Relaxed point defects in TaCoAs (Pnma)

Each is one defect in a periodic cell, named by the atoms that it adds and removes. Nearby atoms may have rearranged, and its site needn't be the most stable one. Unless it was free, the lattice is the bulk crystal's, which may come from another functional.

One interstitial H atom (As8Co8HTa8, net moment 6.1 μB), relaxed in r2SCAN with the lattice free:
25
Lattice="12.5765 0 -0.009 18.8648 3.699 -0.0136 18.8596 0 7.1441" pbc="T T T"
Co 21.03 2.716 0.47
Co 27.319 2.702 0.466
As 17.047 2.688 0.901
As 23.335 2.73 0.896
Ta 12.695 0.86 1.223
Ta 18.964 0.86 1.204
Ta 15.794 0.86 2.368
Ta 22.097 0.86 2.372
As 26.497 2.717 2.709
As 32.785 2.701 2.705
Co 24.203 2.698 3.091
Co 30.491 2.72 3.086
Co 19.755 0.86 4.092
Co 26.055 0.86 4.066
As 17.452 0.86 4.39
As 23.741 0.86 4.437
Ta 28.151 2.695 4.768
Ta 34.439 2.724 4.764
Ta 31.27 2.742 5.945
Ta 37.558 2.677 5.94
As 26.895 0.86 6.278
As 33.229 0.86 6.25
H 30.846 0.86 6.63
Co 22.918 0.86 6.66
Co 29.196 0.86 6.667
